Relaxed structures from a DFT study of the reaction Si-O + NH3 → Si-NH2 + H-O of one molecule with one Si-O bond in amorphous SiOCN with 11% H (modelled as Si40O40N18C10H14)

They can include metastable forms, forms that only their symmetry keeps from distorting, and reference structures, such as a clean host or a free molecule. Many lattices were held, and may come from another functional. Learned potentials proposed many of the starting structures, and made any amorphous part.

A cell of the film after the reaction (10 C, 17 H, 19 N, 40 O and 40 Si atoms), relaxed in r2SCAN+rVV10:
126
Lattice="11.6475 0.0188 0.1176 0.0186 11.5256 -0.0268 0.1177 -0.0266 11.4698" pbc="T T T"
Si 7.559 4.967 0.23
N 4.184 5.771 0.323
O 0.258 4.05 0.403
Si 5.349 7.046 0.542
N 6.684 3.483 0.638
Si 8.162 7.725 0.744
O 7.551 9.218 0.667
C 9.389 5.041 0.802
O 0.031 6.908 0.755
O 0.182 0.707 0.886
N 6.954 6.475 0.912
Si 8.21 10.708 0.884
Si 10.439 3.505 0.995
H 3.781 8.799 0.956
Si 11.31 10.716 1.226
C 4.509 8.308 1.613
O 4.019 3.53 1.836
Si 3.492 5.077 1.757
O 1.88 5.23 1.828
N 9.721 10.406 1.795
H 5.194 9.101 1.923
Si 5.648 3.232 1.998
O 7.298 11.511 1.958
Si 0.788 6.424 2.136
O 0.757 10.108 2.114
N 9.091 7.594 2.165
Si 9.394 5.919 2.488
O 5.771 1.837 2.848
H 11.379 2.145 2.847
C 10.647 2.963 2.84
O 6.069 4.539 2.816
N 1.773 7.693 2.875
Si 9.6 9.062 2.9
O 3.941 6.013 3.024
Si 3.534 7.612 3.022
H 9.701 2.516 3.189
Si 6.457 0.404 3.319
C 11.007 5.923 3.34
Si 0.907 9.106 3.361
O 8.316 5.202 3.514
O 5.395 10.708 3.587
Si 6.745 5.505 3.886
N 10.951 8.711 3.91
O 8.387 9.34 3.946
O 6.736 7.133 4.077
Si 11.121 4.289 4.158
H 1.832 3.918 4.426
N 3.982 8.345 4.504
O 1.635 9.97 4.517
H 8.522 0.42 4.626
Si 10.7 7.185 4.695
Si 5.008 9.722 4.843
C 7.473 0.609 4.902
N 0.993 4.252 4.892
Si 7.781 8.143 4.883
H 5.248 4.179 5.075
H 7.432 1.658 5.234
N 5.901 4.928 5.277
O 10.106 4.438 5.459
N 9.113 7.076 5.47
O 2.728 6.158 5.741
O 0.208 6.843 5.668
H 5.453 5.623 5.877
C 6.625 9.276 5.862
N 3.982 10.596 5.937
Si 1.222 5.591 5.961
Si 3.419 7.597 5.987
Si 2.295 10.201 5.959
H 7.04 4.639 6.251
Si 9.205 5.465 6.37
Si 7.135 11.087 6.41
O 1.448 11.39 6.725
O 7.849 4.749 6.84
O 4.801 7.261 6.755
N 2.401 8.689 6.863
Si 6.018 8.245 7.239
O 5.832 0.25 7.257
H 3.696 2.013 7.391
O 1.006 5.237 7.527
Si 4.612 10.757 7.551
O 8.262 11.152 7.577
H 2.335 3.048 7.888
N 9.989 5.606 7.878
O 6.948 7.151 8.028
C 2.899 2.14 8.138
Si 1.872 0.575 8.198
N 5.384 9.38 8.311
H 9.39 6.107 8.537
Si 2.393 9.124 8.53
Si 11.383 5.071 8.652
C 3.167 10.856 8.703
O 9.619 1.467 8.871
O 0.843 9.238 8.938
O 4.815 5.737 9.027
Si 8.964 11.482 9.001
O 10.088 10.309 9.051
H 7.725 4.524 9.298
Si 6.33 6.356 9.325
N 11.703 3.496 9.362
C 0.52 0.584 9.54
O 3.285 8.215 9.562
Si 11.543 10.378 9.726
Si 10.868 2.029 9.753
Si 4.84 8.771 9.8
Si 3.592 2.305 9.873
N 7.415 5.213 9.989
O 11.376 6.005 9.998
O 2.334 4.915 10.109
O 4.539 3.555 10.173
Si 3.965 5.074 10.249
O 4.548 1.069 10.352
N 5.853 7.6 10.427
Si 3.802 11.167 10.396
Si 1.24 3.77 10.533
H 7.036 11.179 10.529
C 8.053 0.011 10.7
H 7.953 1.081 10.93
N 2.184 2.379 10.908
O 4.825 10.02 10.853
O 9.4 7.457 11.02
Si 1.398 0.876 11.157
O 10.227 2.333 11.284
H 6.557 2.951 11.256
O 11.476 9.936 11.276
Si 10.583 6.349 11.364
O 2.573 11.287 11.444

A cell of the film with the gas or its products, at a minimum along the reaction's path (10 C, 17 H, 19 N, 40 O and 40 Si atoms), relaxed in r2SCAN+rVV10:
126
Lattice="11.6475 0.0188 0.1176 0.0186 11.5256 -0.0268 0.1177 -0.0266 11.4698" pbc="T T T"
O 2.393 11.407 -0.001
H 6.646 2.979 0.337
O 0.166 4.125 0.351
Si 7.527 5.084 0.375
N 4.052 5.821 0.441
Si 5.222 7.071 0.627
C 9.373 5.186 0.733
O 7.451 9.33 0.733
O 11.625 6.981 0.765
Si 8.046 7.834 0.767
O 0.106 0.814 0.888
Si 10.342 3.61 0.945
Si 8.127 10.811 0.932
N 6.868 6.571 1.006
H 3.743 8.928 1.002
N 6.955 3.596 1.098
Si 11.255 10.823 1.264
O 4.368 3.635 1.682
C 4.454 8.412 1.653
O 1.822 5.308 1.796
N 9.656 10.519 1.811
Si 3.429 4.979 2.01
H 5.177 9.169 1.962
O 7.227 0.077 2.059
Si 0.758 6.513 2.05
N 9.066 7.706 2.132
O 0.706 10.271 2.179
Si 5.805 3.338 2.365
Si 9.416 6.048 2.39
H 11.324 2.282 2.763
C 10.55 3.06 2.781
N 1.71 7.791 2.83
Si 9.52 9.166 2.897
Si 3.48 7.691 3.031
O 5.762 1.859 3.061
H 9.627 2.56 3.116
O 3.936 6.125 3.075
H 2.905 2.845 3.296
O 8.311 5.235 3.265
C 10.991 6.033 3.313
Si 6.444 0.413 3.44
Si 0.853 9.194 3.362
N 2.988 3.821 3.584
O 5.972 4.386 3.628
O 5.366 10.727 3.667
N 10.878 8.831 3.895
O 8.263 9.379 3.916
H 2.141 4.079 4.124
Si 10.95 4.386 4.1
H 3.791 3.883 4.214
Si 7.019 5.46 4.214
O 6.675 7.063 4.2
N 3.889 8.386 4.548
O 1.573 10 4.562
H 8.52 0.347 4.742
Si 10.638 7.306 4.653
Si 7.686 8.19 4.885
Si 4.937 9.735 4.902
C 7.477 0.569 5.008
N 0.729 4.313 5.005
H 7.458 1.619 5.34
O 9.833 4.444 5.312
N 9.072 7.173 5.419
H 0.774 3.468 5.581
O 0.119 7.001 5.655
O 7.399 5.116 5.782
O 2.57 6.186 5.784
C 6.554 9.259 5.919
Si 1.037 5.712 5.996
Si 3.343 7.596 6.018
Si 2.238 10.217 6.003
N 3.92 10.627 5.986
Si 8.952 5.523 6.154
Si 7.079 11.05 6.49
O 1.388 11.425 6.748
O 4.717 7.221 6.764
N 2.343 8.707 6.913
O 5.785 0.233 7.329
Si 5.927 8.183 7.278
H 3.629 2.062 7.399
O 0.69 5.329 7.518
Si 4.55 10.751 7.599
O 8.198 11.082 7.661
N 9.523 5.328 7.775
H 2.271 3.098 7.902
C 2.833 2.187 8.148
O 6.848 7.081 8.098
Si 1.813 0.61 8.22
N 5.293 9.343 8.337
H 8.934 5.837 8.442
Si 11.049 5.053 8.585
Si 2.324 9.155 8.579
C 3.097 10.889 8.736
O 9.525 1.468 8.881
O 0.765 9.28 8.966
O 4.673 5.806 9.118
Si 8.877 11.486 9.072
O 10.005 10.326 9.184
N 11.548 3.545 9.332
Si 6.19 6.366 9.432
C 0.444 0.632 9.553
H 7.329 4.34 9.568
O 3.194 8.27 9.646
Si 10.763 2.058 9.759
O 11.057 6.109 9.824
Si 11.488 10.419 9.784
Si 3.528 2.381 9.888
Si 4.763 8.8 9.859
O 2.218 4.997 10.089
N 7.213 5.175 10.145
O 4.443 3.636 10.227
O 4.475 1.134 10.347
Si 3.844 5.149 10.371
Si 3.738 11.232 10.418
Si 1.137 3.845 10.48
N 5.774 7.64 10.51
H 6.928 11.282 10.592
C 7.952 0.093 10.75
H 7.886 1.171 10.944
N 2.089 2.46 10.884
O 4.77 10.091 10.866
O 9.255 7.585 11.01
Si 1.327 0.955 11.159
O 10.111 2.403 11.275
Si 10.464 6.478 11.282
O 11.483 9.996 11.342

A cell of the film with the gas or its products, at a minimum along the reaction's path (10 C, 17 H, 19 N, 40 O and 40 Si atoms), relaxed in r2SCAN+rVV10:
126
Lattice="11.6475 0.0188 0.1176 0.0186 11.5256 -0.0268 0.1177 -0.0266 11.4698" pbc="T T T"
O 2.404 11.462 0.032
H 6.255 3.195 0.395
O 0.169 4.21 0.354
Si 7.461 5.135 0.444
N 4.119 5.877 0.41
Si 5.267 7.176 0.636
O 7.475 9.395 0.749
C 9.334 5.198 0.764
O 11.619 7.01 0.761
Si 8.079 7.899 0.784
O 0.115 0.87 0.911
Si 10.363 3.653 0.967
N 6.877 6.664 1.039
H 3.727 8.981 1.033
Si 8.134 10.883 0.969
N 6.623 3.767 1.165
Si 11.257 10.885 1.297
C 4.446 8.468 1.679
O 1.825 5.364 1.812
Si 3.433 5.218 1.866
N 9.66 10.577 1.852
H 5.163 9.233 1.984
O 7.216 0.156 2.084
O 4.039 3.732 2.148
Si 0.738 6.575 2.063
N 9.083 7.752 2.151
O 0.71 10.351 2.221
Si 9.41 6.083 2.418
Si 5.619 3.441 2.55
H 11.361 2.308 2.761
C 10.609 3.105 2.787
N 1.712 7.856 2.831
Si 9.54 9.206 2.929
O 5.671 1.907 3.107
O 3.884 6.177 3.09
Si 3.472 7.763 3.075
H 9.684 2.637 3.16
H 2.828 2.105 3.255
O 8.3 5.271 3.294
C 10.992 6.078 3.297
Si 0.861 9.254 3.388
Si 6.421 0.484 3.464
O 5.377 10.766 3.69
O 5.946 4.451 3.785
N 10.901 8.87 3.923
H 1.756 1.122 4.01
O 8.288 9.417 3.952
Si 11.103 4.421 4.084
N 2.431 1.873 4.166
Si 7.052 5.492 4.302
O 6.71 7.096 4.304
N 3.914 8.43 4.588
O 1.602 10.048 4.585
H 8.511 0.437 4.739
H 3.192 1.451 4.7
H 1.609 3.589 4.735
Si 10.697 7.323 4.664
N 0.949 4.382 4.817
Si 7.738 8.232 4.942
Si 4.967 9.78 4.936
C 7.47 0.653 5.022
O 10.019 4.538 5.339
H 7.45 1.702 5.355
N 9.136 7.214 5.452
O 0.214 6.971 5.611
O 7.511 5.112 5.833
Si 1.147 5.661 5.932
O 2.669 6.208 5.877
C 6.595 9.33 5.952
Si 2.262 10.256 6.032
N 3.944 10.681 6.012
Si 3.383 7.636 6.072
Si 9.058 5.552 6.169
Si 7.098 11.13 6.511
O 4.77 7.309 6.812
O 1.409 11.459 6.776
N 2.37 8.757 6.945
O 5.799 0.309 7.348
Si 5.978 8.268 7.317
H 3.647 2.112 7.426
O 0.713 5.307 7.457
Si 4.572 10.82 7.626
O 8.213 11.157 7.686
N 9.571 5.345 7.797
H 2.277 3.134 7.903
O 6.896 7.158 8.134
Si 1.828 0.661 8.241
C 2.85 2.237 8.173
N 5.333 9.427 8.372
H 8.967 5.835 8.462
Si 11.105 5.078 8.568
Si 2.339 9.209 8.605
C 3.117 10.943 8.766
O 9.548 1.525 8.902
O 0.784 9.328 9.006
Si 8.876 0.024 9.127
O 4.709 5.857 9.11
O 10.017 10.382 9.214
N 11.59 3.581 9.347
Si 6.222 6.429 9.448
C 0.464 0.678 9.577
H 7.336 4.393 9.621
O 3.221 8.322 9.664
Si 10.792 2.107 9.774
O 11.083 6.122 9.832
Si 11.501 10.469 9.817
Si 3.533 2.427 9.911
Si 4.781 8.873 9.876
O 2.244 5.052 10.107
N 7.199 5.227 10.196
O 4.459 3.678 10.275
Si 3.869 5.194 10.334
O 4.486 1.19 10.387
Si 1.149 3.897 10.495
N 5.789 7.707 10.517
Si 3.748 11.286 10.451
H 6.947 11.34 10.62
C 7.968 0.163 10.781
N 2.102 2.517 10.916
O 4.779 10.145 10.905
H 7.885 1.242 10.97
O 9.265 7.611 11.018
Si 1.337 1.008 11.185
O 10.141 2.45 11.291
Si 10.458 6.484 11.283
O 11.486 10.05 11.378

A cell of the film after the reaction (10 C, 17 H, 19 N, 40 O and 40 Si atoms), relaxed in r2SCAN+rVV10:
126
Lattice="11.6475 0.0188 0.1176 0.0186 11.5256 -0.0268 0.1177 -0.0266 11.4698" pbc="T T T"
O 2.349 11.398 0.064
O 0.206 4.17 0.334
Si 7.53 5.042 0.449
N 4.1 5.635 0.378
Si 5.197 6.926 0.643
O 11.477 7.193 0.746
C 9.378 5.211 0.756
Si 7.974 7.826 0.823
O 7.374 9.327 0.814
O 0.064 0.868 0.902
Si 10.38 3.663 0.952
Si 8.066 10.808 0.992
H 7.536 2.769 1.074
N 6.84 6.515 1.082
H 3.714 8.752 1.054
N 7.033 3.618 1.333
Si 11.215 10.882 1.32
O 1.884 5.824 1.467
C 4.404 8.211 1.711
Si 3.191 4.82 1.769
N 9.612 10.532 1.84
H 1.209 3.527 1.903
O 4.446 3.747 2.015
Si 0.683 6.727 1.98
H 5.142 8.955 2.031
O 7.197 0.106 2.126
N 9.012 7.723 2.173
H 2.533 2.615 2.343
N 2.138 3.546 2.291
O 0.651 10.412 2.288
Si 9.426 6.074 2.416
Si 5.863 3.391 2.583
H 11.184 2.237 2.848
C 10.553 3.13 2.792
N 1.65 7.918 2.882
Si 9.493 9.179 2.935
H 9.554 2.818 3.138
Si 3.358 7.66 3.1
O 3.638 5.921 3.165
O 5.87 1.911 3.266
C 11.019 6.099 3.269
O 8.379 5.251 3.356
Si 0.816 9.306 3.438
Si 6.471 0.41 3.551
H 4.413 5.581 3.674
O 5.386 10.71 3.748
O 5.957 4.526 3.815
N 10.859 8.874 3.934
O 8.257 9.398 3.979
Si 11.12 4.442 4.075
H 1.759 4.106 4.277
Si 7.132 5.488 4.343
O 6.729 7.071 4.333
N 3.907 8.307 4.594
O 1.599 10.036 4.628
Si 10.702 7.318 4.668
H 8.552 0.28 4.856
N 0.946 4.347 4.854
Si 7.744 8.214 4.987
Si 4.956 9.691 4.966
C 7.514 0.539 5.108
H 7.521 1.592 5.426
O 10.103 4.589 5.379
N 9.149 7.206 5.482
O 0.218 6.983 5.623
O 7.559 5.082 5.867
O 2.656 6.138 5.893
Si 1.111 5.644 5.96
C 6.577 9.257 6.005
Si 3.361 7.571 6.113
Si 2.241 10.186 6.081
N 3.931 10.553 6.064
Si 9.092 5.553 6.211
Si 7.074 11.041 6.579
O 4.755 7.243 6.838
O 1.363 11.363 6.816
N 2.326 8.668 6.973
O 5.767 0.213 7.406
H 3.607 1.953 7.374
Si 5.965 8.189 7.368
O 0.657 5.297 7.47
Si 4.545 10.713 7.683
N 9.544 5.295 7.837
O 8.185 11.049 7.753
H 2.277 3.016 7.879
C 2.834 2.107 8.14
O 6.898 7.087 8.172
Si 1.79 0.567 8.266
N 5.309 9.328 8.44
H 8.875 5.671 8.513
Si 11.071 5.054 8.602
Si 2.291 9.108 8.639
C 3.07 10.834 8.803
O 9.493 1.452 8.953
O 0.735 9.249 9.039
O 4.732 5.755 9.075
Si 8.851 11.473 9.161
N 11.551 3.538 9.347
O 9.971 10.309 9.306
Si 6.223 6.328 9.471
C 0.418 0.618 9.586
H 7.159 4.224 9.712
O 3.174 8.199 9.678
Si 10.749 2.064 9.786
O 11.059 6.121 9.848
Si 3.534 2.3 9.863
Si 4.732 8.743 9.929
Si 11.473 10.406 9.857
O 2.257 4.946 10.007
O 4.476 3.548 10.137
N 7.195 5.112 10.216
Si 3.884 5.057 10.28
O 4.455 1.06 10.393
Si 1.159 3.828 10.448
Si 3.695 11.173 10.492
N 5.747 7.572 10.566
H 6.881 11.209 10.62
C 7.882 0.076 10.807
N 2.093 2.437 10.855
H 7.735 1.151 10.971
O 9.129 7.581 11.015
O 4.686 10.005 10.974
Si 1.304 0.955 11.182
O 10.098 2.453 11.301
Si 10.396 6.534 11.266
O 11.506 10.019 11.425

A cell of the film after the reaction (10 C, 17 H, 19 N, 40 O and 40 Si atoms), relaxed in r2SCAN+rVV10:
126
Lattice="11.8071 -0.0246 -0.1788 -0.0242 11.4162 0.0065 -0.1796 0.0069 11.4107" pbc="T T T"
O 10.632 7.453 -0.15
O 5.963 7.788 -0.077
Si 10.101 10.187 -0.111
C 0.763 0.861 0.041
C 2.284 3.531 0.045
Si 5.271 6.277 -0.047
Si 7.756 4.824 0.325
C 3.396 6.646 0.341
Si 9.07 7.613 0.277
Si 10.82 3.998 0.468
N 1.626 9.432 0.584
H 3.914 10.653 0.6
O 4.035 1.351 0.737
C 4.352 9.661 0.673
N 6.159 5.152 1.036
Si 1.317 2.379 1.109
Si 3.009 8.464 1.111
Si 2.699 5.151 1.288
Si 0.754 10.722 1.337
C 9.226 4.386 1.375
H 5.206 9.685 1.362
N 10.918 10.055 1.396
O -0.016 3.159 1.681
H 9.079 3.436 1.906
N 9.218 7.759 1.972
H 9.323 5.176 2.132
Si 3.888 1.686 2.317
O 3.916 4.814 2.349
H 0.369 5.374 2.32
O 2.328 2.224 2.421
Si 5.444 4.284 2.391
H 8.368 7.929 2.504
Si 10.518 8.783 2.491
O 5.168 2.659 2.553
C 1.405 5.52 2.609
O 2.708 8.064 2.648
O 1.359 11.089 2.808
O 0.051 7.949 2.909
O 3.884 0.416 3.326
Si 1.457 7.229 3.262
H 1.634 4.784 3.392
H 8.409 1.72 3.584
N 6.456 4.477 3.739
H 9.355 3.168 3.931
H 6.795 5.422 3.913
O 9.946 9.341 3.913
Si 2.469 11.271 4.032
C 8.66 2.442 4.376
H 0.904 2.756 4.648
O 2.74 9.767 4.63
Si 7.156 3.412 4.912
O 1.609 7.42 4.884
O 10.502 0.304 4.951
Si 10.554 10.115 5.19
H 0.795 0.726 5.424
N 1.351 3.187 5.447
Si 1.708 8.909 5.535
C 1.88 0.67 5.558
H 1.054 4.144 5.594
H 8.867 7.638 5.646
O 0.234 9.587 5.595
Si 9.595 1.488 5.657
O 6.085 2.412 5.657
O 7.68 4.45 6.012
H 0.932 6.322 6.19
N 8.133 7.158 6.159
H 1.957 11.277 6.295
O 9.607 9.777 6.473
O 8.507 0.718 6.601
Si 2.141 2.221 6.635
O 10.576 2.356 6.608
O 10.077 5.2 6.59
Si 8.511 5.581 6.761
O 3.934 1.599 6.906
N 6.888 9.822 6.92
H 3.87 0.62 7.033
N 0.901 5.661 6.963
O 2.2 8.757 7.048
Si 5.54 2.071 7.133
O 5.636 7.443 7.126
Si 7.106 8.116 7.145
Si 8.411 10.635 7.18
O 3.628 6.027 7.28
O 2.741 3.579 7.464
Si 2.354 5.119 7.686
Si 11.303 5.253 7.654
O 4.114 10.423 7.715
O 6.078 0.721 7.842
Si 11.481 2.234 7.963
Si 5.724 10.563 8.032
N 1.18 1.474 8.057
O 5.854 3.291 8.117
O 8.044 5.435 8.306
Si 4.661 6.803 8.262
Si 2.917 9.43 8.323
N -0.018 3.85 8.742
O 10.76 6.349 8.754
N 7.644 7.968 8.794
O 8.54 10.558 8.798
O 10.649 1.254 8.966
C 3.746 8.104 9.286
N 1.784 10.313 9.303
N 2.142 5.408 9.37
Si 7.379 6.416 9.421
Si 1.641 0.628 9.517
Si 5.865 3.978 9.585
C 5.579 5.798 9.559
N 6.017 9.978 9.634
Si 7.686 9.444 9.653
O 3.114 1.291 9.773
Si 1.03 4.329 10.127
Si 2.484 6.929 10.083
N 0.932 7.673 10.085
Si 11.37 6.649 10.229
O 11.093 9.876 10.164
Si 0.823 9.341 10.395
O 4.756 3.215 10.469
O 7.251 3.808 10.477
Si 4.919 8.979 10.546
Si 10.661 1.322 10.586
O 10.185 2.844 10.848
Si 3.482 2.378 10.917
N 8.061 6.314 10.989
O 9.508 0.33 11.135
N 8.524 9.211 11.106
N -0.141 5.156 11.168

A cell of the film with the gas or its products, at a minimum along the reaction's path (10 C, 17 H, 19 N, 40 O and 40 Si atoms), relaxed in r2SCAN+rVV10:
126
Lattice="11.6475 0.0188 0.1176 0.0186 11.5256 -0.0268 0.1177 -0.0266 11.4698" pbc="T T T"
O 2.35 11.268 0.054
H 6.203 2.991 0.427
O 0.112 4.019 0.37
N 4.055 5.68 0.427
Si 7.396 4.94 0.467
Si 5.206 6.979 0.657
C 9.273 5.006 0.783
O 11.561 6.818 0.77
Si 8.015 7.709 0.803
O 7.412 9.205 0.764
O 0.051 0.678 0.925
Si 10.306 3.464 0.984
H 3.661 8.779 1.046
Si 8.067 10.695 0.989
N 6.817 6.471 1.065
N 6.557 3.576 1.193
Si 11.196 10.694 1.313
C 4.383 8.272 1.694
Si 3.374 5.025 1.881
O 1.76 5.166 1.851
N 9.597 10.389 1.865
H 5.097 9.042 1.995
Si 0.679 6.393 2.074
O 7.17 11.488 2.081
O 3.97 3.544 2.188
N 9.023 7.565 2.166
O 0.652 10.157 2.231
Si 9.354 5.897 2.432
Si 5.55 3.243 2.579
H 11.289 2.112 2.795
C 10.55 2.922 2.807
N 1.652 7.668 2.843
Si 9.476 9.022 2.943
O 5.612 1.713 3.128
O 3.818 5.985 3.109
Si 3.41 7.574 3.091
H 9.617 2.474 3.185
O 8.259 5.074 3.318
C 10.936 5.899 3.309
Si 0.802 9.07 3.401
Si 6.356 0.291 3.492
O 5.317 10.564 3.706
O 5.892 4.263 3.807
N 10.84 8.687 3.933
O 8.226 9.228 3.967
Si 11.052 4.243 4.09
Si 7.002 5.304 4.311
O 6.66 6.906 4.312
H 1.761 3.894 4.398
N 3.856 8.232 4.603
O 1.542 9.842 4.606
Si 10.637 7.147 4.679
H 8.44 0.25 4.774
N 0.899 4.187 4.852
C 7.395 0.459 5.049
Si 7.676 8.049 4.961
Si 4.907 9.585 4.955
H 7.362 1.497 5.415
O 10.024 4.38 5.385
N 9.081 7.033 5.472
O 0.147 6.81 5.64
O 7.475 4.931 5.839
O 2.599 6.014 5.88
Si 1.069 5.496 5.961
C 6.532 9.132 5.976
Si 2.2 10.06 6.049
N 3.881 10.471 6.035
Si 3.324 7.441 6.085
Si 9.015 5.379 6.187
Si 7.03 10.946 6.54
O 4.711 7.09 6.817
O 1.345 11.256 6.801
N 2.309 8.553 6.965
Si 5.913 8.057 7.33
O 5.725 0.084 7.397
H 3.591 1.894 7.443
H 6.505 3.506 7.41
O 0.626 5.118 7.469
Si 4.499 10.598 7.648
N 7.043 2.698 7.708
O 8.151 10.956 7.711
N 9.495 5.132 7.822
H 2.223 2.925 7.914
H 7.968 2.993 8.009
C 2.796 2.03 8.191
O 6.834 6.949 8.151
Si 1.769 0.455 8.263
N 5.254 9.202 8.388
H 6.562 2.204 8.455
H 8.871 5.588 8.493
Si 11.032 4.878 8.594
Si 2.271 9.002 8.627
C 3.05 10.733 8.79
O 9.496 1.326 8.926
O 0.713 9.124 9.022
O 4.651 5.653 9.125
Si 8.832 11.353 9.12
O 9.953 10.186 9.243
N 11.53 3.384 9.365
Si 6.163 6.23 9.472
C 0.407 0.478 9.599
H 7.183 4.169 9.659
O 3.147 8.114 9.693
Si 10.739 1.906 9.799
O 11.016 5.928 9.849
Si 11.439 10.269 9.837
Si 3.471 2.225 9.928
Si 4.709 8.664 9.896
O 2.186 4.854 10.12
N 7.13 5.024 10.223
O 4.4 3.477 10.292
O 4.429 0.989 10.397
Si 3.811 4.994 10.351
Si 1.092 3.7 10.511
N 5.725 7.505 10.538
Si 3.688 11.084 10.469
H 6.88 11.154 10.638
C 7.919 11.501 10.773
N 2.042 2.321 10.932
O 4.718 9.942 10.92
H 7.821 1.055 10.988
O 9.197 7.417 11.034
Si 1.281 0.811 11.208
O 10.083 2.259 11.311
Si 10.393 6.293 11.299
O 11.43 9.852 11.398

A cell of the film with the gas or its products, at a minimum along the reaction's path (10 C, 17 H, 19 N, 40 O and 40 Si atoms), relaxed in r2SCAN+rVV10:
126
Lattice="11.6475 0.0188 0.1176 0.0186 11.5256 -0.0268 0.1177 -0.0266 11.4698" pbc="T T T"
O 2.169 11.244 0.134
H 6.241 3.049 0.441
O 0.111 4.135 0.426
Si 7.437 4.995 0.461
N 4.099 5.738 0.482
Si 5.242 7.049 0.679
O 7.447 9.193 0.65
C 9.307 5.061 0.801
O 11.636 6.89 0.814
Si 8.081 7.721 0.758
Si 8.07 10.686 0.874
Si 10.319 3.526 1.023
N 6.857 6.524 1.044
O 11.572 0.722 1.071
H 3.743 8.863 1.125
N 6.608 3.639 1.196
Si 11.124 10.7 1.294
C 4.46 8.334 1.757
O 7.056 11.491 1.83
O 1.826 5.233 1.917
N 9.542 10.399 1.86
Si 3.445 5.094 1.959
Si 0.745 6.466 2.127
N 9.101 7.584 2.114
H 5.191 9.089 2.058
O 0.605 10.143 2.178
O 4.048 3.607 2.252
Si 9.401 5.932 2.452
Si 5.639 3.283 2.607
H 11.383 2.197 2.802
C 10.622 2.986 2.845
N 1.709 7.752 2.915
Si 9.49 9.025 2.93
O 5.813 1.765 3.146
O 3.873 6.072 3.184
Si 3.48 7.671 3.164
H 9.72 2.503 3.251
C 10.984 5.964 3.342
Si 6.566 0.321 3.384
O 8.311 5.125 3.357
Si 0.83 9.159 3.432
O 5.473 10.672 3.761
O 5.954 4.281 3.852
O 8.194 9.13 3.895
N 10.854 8.758 3.965
H 9.005 11.419 3.962
Si 11.134 4.314 4.129
H 1.856 4.008 4.423
Si 7.065 5.296 4.379
O 6.658 6.878 4.41
C 8.108 0.263 4.508
O 1.6 10.007 4.593
Si 10.675 7.208 4.712
N 3.92 8.406 4.658
H 8.305 1.298 4.828
N 0.995 4.294 4.88
Si 7.691 8.029 4.98
Si 5.013 9.756 5.037
O 10.114 4.423 5.433
N 9.116 7.057 5.494
O 0.186 6.886 5.677
O 6.234 0.66 5.94
O 7.562 4.903 5.893
O 2.67 6.164 5.935
Si 1.151 5.601 5.998
C 6.655 9.234 5.969
Si 3.371 7.61 6.13
Si 2.269 10.215 6.057
Si 7.427 11.049 6.06
Si 9.086 5.409 6.226
N 3.987 10.628 6.171
H 5.863 0.897 6.836
O 1.393 11.401 6.808
O 4.742 7.343 6.922
N 2.299 8.704 6.953
Si 6 8.273 7.392
H 3.431 2.136 7.513
O 0.71 5.191 7.502
O 8.072 11.211 7.566
N 9.576 5.245 7.862
Si 4.454 10.776 7.853
H 2.072 2.994 8.184
O 6.854 7.089 8.192
Si 1.732 0.527 8.329
N 5.386 0.651 8.263
C 2.722 2.124 8.349
H 4.928 1.535 8.417
H 8.977 5.758 8.514
N 5.367 9.428 8.478
Si 11.105 4.966 8.622
Si 2.217 9.067 8.632
O 9.48 1.459 8.892
C 2.94 10.767 8.895
H 6.091 0.509 8.976
O 0.658 9.134 9.041
O 9.956 10.283 9.007
Si 8.841 11.464 8.967
O 4.686 5.642 9.164
N 11.546 3.463 9.403
Si 6.175 6.3 9.474
C 0.343 0.54 9.618
H 7.375 4.303 9.611
O 3.177 8.144 9.593
Si 10.716 1.998 9.803
Si 11.371 10.321 9.779
O 11.134 5.995 9.892
Si 4.705 8.741 9.901
Si 3.396 2.26 10.119
O 2.221 4.881 10.19
N 7.183 5.107 10.211
O 4.389 3.482 10.42
Si 3.849 5.023 10.416
N 5.7 7.563 10.541
H 6.938 11.024 10.517
Si 1.077 3.776 10.575
Si 3.545 11.089 10.597
C 7.939 11.482 10.631
O 4.261 1.007 10.69
H 7.73 1.015 10.887
N 1.944 2.36 11.049
O 9.273 7.438 10.999
O 4.602 9.953 10.994
Si 1.169 0.848 11.258
O 10.087 2.344 11.325
Si 10.478 6.342 11.334
O 11.247 9.916 11.337
